Relaxed structures: Fd-3m Ge(100) on Pnma SrHfO3(010)

2 cells of Ge(100) on 1 of SrHfO3(010), with [010] along [001]; the film is strained by +2.1% and +1.8% in the plane and −1.8% along its normal. The learned potential PET-MAD placed the film on the substrate, for up to three pairs of terminations. DFT then relaxed up to 6 Å on each side of the interface, with the rest of the substrate held and the rest of the film rigid, and the same atoms of each slab alone.

The interface (Ge32H4Hf10O30Sr10), relaxed in r2SCAN+rVV10:
86
Lattice="5.7614 0 0 0 5.779 0 0 0 56" pbc="T T F"
O 4.234 1.351 7.058
O 4.414 4.239 7.05
Hf 5.706 0.008 7.307
Hf 2.937 2.899 7.307
O 1.383 1.493 7.488
O 1.503 4.384 7.489
Sr 2.836 0.076 9.12
Sr 0.044 2.965 9.117
O 3.25 2.837 9.246
O 5.396 5.722 9.245
O 1.238 1.646 10.986
O 1.643 4.537 10.989
Hf 2.87 2.878 11.292
Hf 0.008 5.767 11.292
O 4.139 1.263 11.57
O 4.503 4.152 11.57
O 0.393 0.079 13.315
Sr 5.731 2.748 13.315
O 2.488 2.969 13.315
Sr 2.91 5.638 13.315
O 4.139 1.263 15.06
O 4.503 4.152 15.06
Hf 0 0 15.352
Hf 2.881 2.889 15.352
O 1.258 1.627 15.643
O 1.622 4.516 15.643
Sr 2.851 0.141 17.388
O 3.273 2.81 17.388
Sr 0.03 3.031 17.388
O 5.369 5.7 17.388
O 1.258 1.627 19.133
O 1.622 4.516 19.133
Hf 0 0 19.425
Hf 2.881 2.889 19.425
O 4.139 1.263 19.716
O 4.503 4.152 19.716
O 0.383 0.067 21.462
Sr 5.741 2.747 21.462
O 2.496 2.989 21.464
Sr 2.911 5.629 21.465
O 4.085 1.216 23.255
O 4.552 4.108 23.25
Hf 0.022 0.018 23.498
Hf 2.882 2.9 23.502
O 1.172 1.707 23.708
O 1.689 4.591 23.788
Sr 2.97 0.212 25.541
O 3.079 2.733 25.541
Sr 0.113 3.129 25.513
O 5.41 5.631 25.535
Ge 0.331 0.452 27.28
Ge 3.341 3.356 27.392
Ge 1.216 4.188 28.502
Ge 4.121 1.296 28.579
Ge 5.579 2.737 29.97
Ge 2.676 5.611 29.951
Ge 1.275 1.308 31.357
Ge 4.149 4.199 31.354
Ge 2.71 2.754 32.748
Ge 5.59 5.644 32.748
Ge 4.15 1.309 34.136
Ge 1.269 4.199 34.136
Ge 5.59 2.754 35.525
Ge 2.71 5.644 35.525
Ge 1.269 1.309 36.913
Ge 4.15 4.199 36.913
Ge 2.71 2.754 38.302
Ge 5.59 5.644 38.302
Ge 4.15 1.309 39.691
Ge 1.269 4.199 39.691
Ge 5.59 2.754 41.079
Ge 2.71 5.644 41.079
Ge 1.269 1.309 42.468
Ge 4.15 4.199 42.468
Ge 2.71 2.755 43.858
Ge 5.59 5.645 43.858
Ge 4.149 1.31 45.256
Ge 1.268 4.199 45.256
Ge 5.588 2.757 46.639
Ge 2.707 5.646 46.639
Ge 1.278 1.323 47.99
Ge 4.159 4.212 47.99
H 0.438 0.487 48.945
H 2.142 2.175 48.908
H 3.319 3.377 48.945
H 5.022 5.065 48.908

The strained slab of Fd-3m Ge(100) alone (Ge32H4), relaxed in r2SCAN+rVV10:
36
Lattice="5.7614 0 0 0 5.779 0 0 0 35.84" pbc="T T F"
Ge 3.153 3.216 6.936
Ge 4.88 4.951 7.733
Ge 4.083 1.398 8.484
Ge 1.341 4.141 8.489
Ge 5.64 2.68 9.938
Ge 2.643 5.688 9.937
Ge 4.155 4.197 11.288
Ge 1.284 1.319 11.403
Ge 2.718 2.757 12.74
Ge 5.599 5.646 12.74
Ge 4.159 1.312 14.128
Ge 1.278 4.202 14.128
Ge 5.599 2.757 15.517
Ge 2.718 5.646 15.517
Ge 1.278 1.312 16.906
Ge 4.159 4.202 16.906
Ge 2.718 2.757 18.294
Ge 5.599 5.646 18.294
Ge 4.159 1.312 19.683
Ge 1.278 4.202 19.683
Ge 5.599 2.757 21.072
Ge 2.718 5.646 21.072
Ge 1.278 1.312 22.46
Ge 4.159 4.202 22.46
Ge 2.718 2.758 23.851
Ge 5.599 5.647 23.851
Ge 4.158 1.312 25.248
Ge 1.277 4.202 25.248
Ge 5.596 2.76 26.631
Ge 2.715 5.649 26.631
Ge 1.287 1.325 27.983
Ge 4.168 4.215 27.983
H 0.447 0.49 28.937
H 2.15 2.178 28.901
H 3.328 3.379 28.937
H 5.031 5.067 28.901

The interface (Ge32H4Hf10O30Sr10), relaxed in r2SCAN+rVV10:
86
Lattice="5.7614 0 0 0 5.779 0 0 0 56" pbc="T T F"
O 3.241 2.734 6.908
O 5.402 5.622 6.907
Sr 2.999 0.218 7.048
Sr 5.648 3.11 7.051
O 1.177 1.712 8.67
O 1.706 4.602 8.67
Hf 0.015 0.022 8.903
Hf 2.866 2.91 8.903
O 4.068 1.192 9.191
O 4.577 4.08 9.191
O 0.386 0.096 10.986
Sr 5.743 2.741 11.003
O 2.497 2.986 10.986
Sr 2.902 5.629 11.002
O 4.139 1.263 12.726
O 4.503 4.152 12.726
Hf 0 0 13.018
Hf 2.881 2.889 13.018
O 1.258 1.627 13.309
O 1.622 4.516 13.309
Sr 2.851 0.141 15.054
O 3.273 2.81 15.054
Sr 0.03 3.031 15.054
O 5.369 5.7 15.054
O 1.258 1.627 16.799
O 1.622 4.516 16.799
Hf 0 0 17.091
Hf 2.881 2.889 17.091
O 4.139 1.263 17.382
O 4.503 4.152 17.382
O 0.393 0.079 19.127
Sr 5.731 2.748 19.127
O 2.488 2.969 19.127
Sr 2.91 5.638 19.127
O 4.151 1.271 20.828
O 4.518 4.146 20.959
Hf 2.869 2.877 21.154
Hf 0.019 5.773 21.158
O 1.258 1.638 21.381
O 1.65 4.539 21.42
Sr 2.891 0.131 23.201
O 5.38 0.209 23.209
O 3.242 2.659 23.216
Sr 5.724 2.85 23.192
O 1.442 4.349 24.411
O 1.35 1.513 25.009
Hf 2.787 3.006 25.147
O 4.393 4.239 25.201
Hf 0.072 5.685 25.152
O 4.15 1.29 25.689
Ge 1.889 4.873 27.382
Ge 3.716 0.893 27.466
Ge 0.004 0.023 28.71
Ge 2.829 2.967 28.682
Ge 1.357 1.56 30.102
Ge 4.351 4.322 30.103
Ge 2.86 0.059 31.436
Ge 5.751 2.957 31.552
Ge 4.306 1.511 32.889
Ge 1.425 4.401 32.889
Ge 5.746 0.066 34.277
Ge 2.865 2.956 34.277
Ge 1.425 1.511 35.666
Ge 4.306 4.401 35.666
Ge 2.865 0.066 37.055
Ge 5.746 2.956 37.055
Ge 4.306 1.511 38.443
Ge 1.425 4.401 38.443
Ge 5.746 0.066 39.832
Ge 2.865 2.956 39.832
Ge 1.425 1.511 41.22
Ge 4.306 4.401 41.22
Ge 2.865 0.066 42.609
Ge 5.746 2.956 42.609
Ge 4.306 1.512 44
Ge 1.425 4.402 44
Ge 5.745 0.066 45.397
Ge 2.864 2.956 45.397
Ge 1.422 1.514 46.78
Ge 4.303 4.403 46.78
Ge 2.874 0.08 48.131
Ge 5.755 2.969 48.131
H 3.737 0.932 49.05
H 0.857 3.822 49.05
H 4.915 2.134 49.086
H 2.034 5.023 49.086
